Relaxed structures from a DFT study of the aqueous cleavage of the Si-O bond of Si(OSiH3)2(SiH3)-OSiH3 (a cluster model of silicon's native oxide) by water; 3 further explicit waters

They can include metastable forms and fragments. Learned potentials proposed many of the starting structures.

The reactants' complex (20 H, 7 O and 5 Si atoms, singlet), relaxed in B3LYP-D4 in a continuum of water:
32
pbc="F F F"
Si -1.834 1.93 -1.396
O -1.228 0.812 -0.33
Si -1.127 -0.801 -0.051
Si -3.034 -1.935 -0.781
O 0.211 -1.325 -0.842
Si 1.199 -2.64 -1.059
O -0.934 -1.002 1.546
Si -0.215 -1.364 2.98
O 2.718 0.483 1.195
O 0.594 2.222 1.573
O 1.607 3.418 -0.719
O 2.168 0.829 -1.503
H -3.205 1.528 -1.791
H -1.857 3.236 -0.703
H -0.966 1.997 -2.593
H -4.232 -1.434 -0.06
H -2.875 -3.387 -0.512
H -3.225 -1.731 -2.24
H 1.981 -2.409 -2.293
H 0.371 -3.861 -1.192
H 2.105 -2.77 0.105
H -0.267 -0.173 3.858
H -0.949 -2.486 3.608
H 1.195 -1.757 2.745
H 2.609 0.511 0.214
H 2.612 -0.449 1.436
H -0.141 1.767 1.126
H 1.328 1.562 1.553
H 0.963 4.003 -1.144
H 1.898 1.766 -1.358
H 1.192 3.139 0.133
H 1.34 0.32 -1.502

The products' complex (20 H, 7 O and 5 Si atoms, singlet), relaxed in B3LYP-D4 in a continuum of water:
32
pbc="F F F"
Si 0.244 -2.713 1.043
O 0.251 -1.072 1.135
Si 0.963 0.389 0.986
Si 2.571 0.658 2.662
O 1.626 0.479 -0.504
Si 2.727 1.072 -1.572
O -1.597 -0.018 -1.913
Si -0.572 -0.965 -2.796
O -3.219 -0.964 -0.062
O -0.195 1.54 1.146
O -2.576 0.503 2.141
O -1.097 2.52 -1.13
H 1.382 -3.189 0.221
H -1.033 -3.15 0.434
H 0.355 -3.271 2.412
H 3.566 -0.445 2.592
H 1.93 0.63 4.003
H 3.287 1.951 2.505
H 2.111 2.159 -2.367
H 3.9 1.6 -0.833
H 3.154 -0.026 -2.468
H 0.157 -1.934 -1.945
H 0.385 -0.052 -3.46
H -1.318 -1.727 -3.832
H -3.026 -1.89 0.151
H -2.204 -0.422 -1.222
H -1.741 0.943 1.857
H -0.548 1.978 0.313
H -3.013 -0.458 0.766
H -3.2 1.225 2.309
H -1.341 1.637 -1.507
H -1.929 3.012 -1.064

An intermediate (20 H, 7 O and 5 Si atoms, singlet), relaxed in B3LYP-D4 in a continuum of water:
32
pbc="F F F"
Si 1.085 3.049 1.754
O 0.44 2.292 0.464
Si -0.315 0.738 0.14
Si 1.404 0.314 -1.404
O -1.746 1.434 -0.39
Si -2.211 2.997 -0.603
O -1.088 -0.935 -0.179
Si -2.454 -1.218 -1.054
O 0.343 -2.84 0.604
O 1.549 -3.866 -1.447
O -0.195 0.305 1.778
O 1.941 -1.467 2.128
H 2.218 2.283 2.344
H 0.092 3.295 2.835
H 1.607 4.368 1.31
H 2.726 0.276 -0.71
H 1.494 1.421 -2.401
H 1.305 -0.951 -2.19
H -3.598 2.954 -1.131
H -2.218 3.757 0.671
H -1.353 3.7 -1.588
H -3.689 -0.759 -0.372
H -2.392 -0.611 -2.408
H -2.549 -2.694 -1.221
H 1.591 -3.196 -2.15
H -0.283 -2.065 0.255
H 0.815 -3.248 -0.2
H 1.362 -0.671 2.118
H -0.739 -0.465 2.003
H 1.059 -4.609 -1.836
H 1.043 -2.392 1.194
H 2.758 -1.195 1.683
